Relaxed crystal structures

Zr3C2As2 (P63/mmc), relaxed in r2SCAN:
{"group": "P6_3/mmc", "cell": {"a": 3.431, "c": 22.412}, "sites": [["Zr", "2a", 0, 0, 0], ["Zr", "4f", "1/3", "2/3", 0.1152], ["As", "4e", 0, 0, 0.1992], ["C", "4f", "1/3", "2/3", 0.5617]]}

Zr3Si2C2 (P63/mmc), relaxed in r2SCAN:
{"group": "P6_3/mmc", "cell": {"a": 3.312, "c": 23.474}, "sites": [["Zr", "2a", 0, 0, 0], ["Zr", "4f", "1/3", "2/3", 0.1119], ["Si", "4e", 0, 0, 0.2006], ["C", "4f", "1/3", "2/3", 0.5599]]}

Zr4C3Te2 (P63/mmc), relaxed in r2SCAN:
{"group": "P6_3/mmc", "cell": {"a": 3.419, "c": 32.913}, "sites": [["Te", "4f", "1/3", "2/3", 0.0605], ["Zr", "4e", 0, 0, 0.1269], ["C", "4f", "2/3", "1/3", 0.1637], ["Zr", "4f", "1/3", "2/3", 0.206], ["C", "2b", 0, 0, 0.25]]}

Zr4C3Te2 (P-3m1), relaxed in r2SCAN:
{"group": "P-3m1", "cell": {"a": 3.427, "c": 16.209}, "sites": [["Te", "2d", "1/3", "2/3", 0.1227], ["Zr", "2c", 0, 0, 0.2589], ["C", "2d", "2/3", "1/3", 0.3305], ["Zr", "2d", "1/3", "2/3", 0.4198], ["C", "1b", 0, 0, 0.5]]}

Zr7Ge2C6 (P63/mmc), relaxed in r2SCAN:
{"group": "P6_3/mmc", "cell": {"a": 3.337, "c": 45.433}, "sites": [["Zr", "2a", 0, 0, 0], ["C", "4f", "2/3", "1/3", 0.03], ["Zr", "4f", "1/3", "2/3", 0.0592], ["C", "4e", 0, 0, 0.09], ["Zr", "4f", "2/3", "1/3", 0.1182], ["C", "4f", "1/3", "2/3", 0.1508], ["Zr", "4e", 0, 0, 0.1768], ["Ge", "4f", "2/3", "1/3", 0.2233]]}

Zr4Ti3Ge2C6 (P63/mmc), relaxed in r2SCAN:
{"group": "P6_3/mmc", "cell": {"a": 3.231, "c": 44.14}, "sites": [["Ti", "2a", 0, 0, 0], ["C", "4f", "2/3", "1/3", 0.0275], ["Zr", "4f", "1/3", "2/3", 0.0581], ["C", "4e", 0, 0, 0.0904], ["Ti", "4f", "2/3", "1/3", 0.1162], ["C", "4f", "1/3", "2/3", 0.1461], ["Zr", "4e", 0, 0, 0.1736], ["Ge", "4f", "2/3", "1/3", 0.2224]]}

Zr4Ti3Ge2C6 (P63/mmc), relaxed in PBEsol:
{"group": "P6_3/mmc", "cell": {"a": 3.2, "c": 43.881}, "sites": [["Ti", "2a", 0, 0, 0], ["C", "4f", "2/3", "1/3", 0.0273], ["Zr", "4f", "1/3", "2/3", 0.0581], ["C", "4e", 0, 0, 0.0901], ["Ti", "4f", "2/3", "1/3", 0.116], ["C", "4f", "1/3", "2/3", 0.1455], ["Zr", "4e", 0, 0, 0.1732], ["Ge", "4f", "2/3", "1/3", 0.2222]]}

Zr5Mo2Ge2C6 (P63/mmc), relaxed in r2SCAN:
{"group": "P6_3/mmc", "cell": {"a": 3.281, "c": 43.947}, "sites": [["Zr", "2a", 0, 0, 0], ["C", "4f", "2/3", "1/3", 0.0312], ["Zr", "4f", "1/3", "2/3", 0.0623], ["C", "4e", 0, 0, 0.0937], ["Zr", "4f", "2/3", "1/3", 0.1243], ["C", "4f", "1/3", "2/3", 0.1567], ["Mo", "4e", 0, 0, 0.1808], ["Ge", "4f", "2/3", "1/3", 0.2223]]}

Zr5Mo2Si2C6 (P63/mmc), relaxed in r2SCAN:
{"group": "P6_3/mmc", "cell": {"a": 3.27, "c": 43.536}, "sites": [["Zr", "2a", 0, 0, 0], ["C", "4f", "2/3", "1/3", 0.0316], ["Zr", "4f", "1/3", "2/3", 0.063], ["C", "4e", 0, 0, 0.0947], ["Zr", "4f", "2/3", "1/3", 0.1257], ["C", "4f", "1/3", "2/3", 0.1583], ["Mo", "4e", 0, 0, 0.1832], ["Si", "4f", "2/3", "1/3", 0.2234]]}

Zr5W2Ge2C6 (P63/mmc), relaxed in r2SCAN:
{"group": "P6_3/mmc", "cell": {"a": 3.287, "c": 43.793}, "sites": [["Zr", "2a", 0, 0, 0], ["C", "4f", "2/3", "1/3", 0.0313], ["Zr", "4f", "1/3", "2/3", 0.0625], ["C", "4e", 0, 0, 0.0939], ["Zr", "4f", "2/3", "1/3", 0.1245], ["C", "4f", "1/3", "2/3", 0.1575], ["W", "4e", 0, 0, 0.1809], ["Ge", "4f", "2/3", "1/3", 0.2224]]}

Zr7W2Ge2C8 (P63/mmc), relaxed in LDA:
{"group": "P6_3/mmc", "cell": {"a": 3.247, "c": 54.085}, "sites": [["Zr", "2a", 0, 0, 0], ["C", "4f", "2/3", "1/3", 0.0249], ["Zr", "4f", "1/3", "2/3", 0.0499], ["C", "4e", 0, 0, 0.0748], ["Zr", "4f", "2/3", "1/3", 0.0997], ["C", "4f", "1/3", "2/3", 0.1246], ["Zr", "4e", 0, 0, 0.1492], ["C", "4f", "2/3", "1/3", 0.1753], ["W", "4f", "1/3", "2/3", 0.1942], ["Ge", "4e", 0, 0, 0.2278]]}

Zr5Mo2Ge2C6 (P63/mmc), relaxed in LDA:
{"group": "P6_3/mmc", "cell": {"a": 3.231, "c": 43.461}, "sites": [["Zr", "2a", 0, 0, 0], ["C", "4f", "2/3", "1/3", 0.0311], ["Zr", "4f", "1/3", "2/3", 0.0621], ["C", "4e", 0, 0, 0.0933], ["Zr", "4f", "2/3", "1/3", 0.124], ["C", "4f", "1/3", "2/3", 0.1563], ["Mo", "4e", 0, 0, 0.1802], ["Ge", "4f", "2/3", "1/3", 0.2222]]}

Zr7W2Ge2C8 (P63/mmc), relaxed in r2SCAN:
{"group": "P6_3/mmc", "cell": {"a": 3.243, "c": 56.019}, "sites": [["Zr", "2a", 0, 0, 0], ["C", "4f", "2/3", "1/3", 0.0247], ["Zr", "4f", "1/3", "2/3", 0.0493], ["C", "4e", 0, 0, 0.074], ["W", "4f", "2/3", "1/3", 0.0957], ["C", "4e", 0, 0, 0.1175], ["Zr", "4f", "1/3", "2/3", 0.1423], ["C", "4f", "2/3", "1/3", 0.1674], ["Zr", "4e", 0, 0, 0.1904], ["Ge", "4f", "1/3", "2/3", 0.2283]]}

Zr7W2Ge2C8 (P63/mmc), relaxed in r2SCAN:
{"group": "P6_3/mmc", "cell": {"a": 3.289, "c": 54.759}, "sites": [["Zr", "2a", 0, 0, 0], ["C", "4f", "2/3", "1/3", 0.025], ["Zr", "4f", "1/3", "2/3", 0.0501], ["C", "4e", 0, 0, 0.075], ["Zr", "4f", "2/3", "1/3", 0.1001], ["C", "4f", "1/3", "2/3", 0.1251], ["Zr", "4e", 0, 0, 0.1497], ["C", "4f", "2/3", "1/3", 0.1757], ["W", "4f", "1/3", "2/3", 0.1952], ["Ge", "4f", "2/3", "1/3", 0.2283]]}
